Relaxed surfaces of Si15Ge2GaTe2 (P-3m1)

Miller indices refer to the conventional cell with roughly a = 3.9 Å, c = 134.7 Å. A slab's termination, or an adsorbate's site, needn't be the most stable one. Unless it was free, the lattice is the bulk crystal's, which may come from another functional.

A (0001) slab (4 Ga, 8 Ge, 60 Si and 8 Te atoms), relaxed in r2SCAN+D4 with the first 74 atoms held:
80
Lattice="3.8669 0 0 -1.9335 3.3488 0 0 0 145.3952" pbc="T T F"
Te 0 2.233 13.882
Ga 0 0 15.234
Ga 0 0 17.645
Te 1.933 1.116 18.997
Te 0 0 22.589
Si 0 2.233 24.167
Te 1.933 1.116 25.749
Te 0 0 29.369
Ga 0 2.233 30.712
Ge 0 2.233 33.131
Si 1.933 1.116 33.947
Si 1.933 1.116 36.294
Si 0 0 37.067
Si 0 0 39.418
Si 0 2.233 40.192
Si 0 2.233 42.545
Si 1.933 1.116 43.314
Ge 1.933 1.116 45.71
Si 0 0 46.528
Si 0 0 48.873
Si 0 2.233 49.646
Si 0 2.233 51.998
Si 1.933 1.116 52.771
Si 1.933 1.116 55.124
Si 0 0 55.893
Ge 0 0 58.289
Si 0 2.233 59.106
Si 0 2.233 61.452
Si 1.933 1.116 62.224
Si 1.933 1.116 64.577
Si 0 0 65.35
Si 0 0 67.703
Si 0 2.233 68.472
Ge 0 2.233 70.868
Si 1.933 1.116 71.685
Si 1.933 1.116 74.031
Si 0 0 74.804
Si 0 0 77.156
Si 0 2.233 77.928
Si 0 2.233 80.279
Si 1.933 1.116 81.057
Si 1.933 1.116 83.426
Si 0 2.233 84.208
Si 0 2.233 86.578
Si 1.933 1.116 87.356
Si 1.933 1.116 89.706
Si 0 0 90.479
Si 0 0 92.831
Si 0 2.233 93.603
Si 0 2.233 95.949
Ge 1.933 1.116 96.766
Si 1.933 1.116 99.163
Si 0 0 99.931
Si 0 0 102.285
Si 0 2.233 103.058
Si 0 2.233 105.41
Si 1.933 1.116 106.183
Si 1.933 1.116 108.528
Ge 0 0 109.345
Si 0 0 111.741
Si 0 2.233 112.51
Si 0 2.233 114.863
Si 1.933 1.116 115.636
Si 1.933 1.116 117.988
Si 0 0 118.761
Si 0 0 121.106
Ge 0 2.233 121.924
Si 0 2.233 124.32
Si 1.933 1.116 125.089
Si 1.933 1.116 127.442
Si 0 0 128.216
Si 0 0 130.568
Si 0 2.233 131.341
Si 0 2.233 133.687
Te 0 2.233 7.113
Si 1.933 1.116 8.698
Te 0 0 10.285
Ge 1.933 1.116 134.5
Ga 1.933 1.116 136.919
Te 0 0 138.264
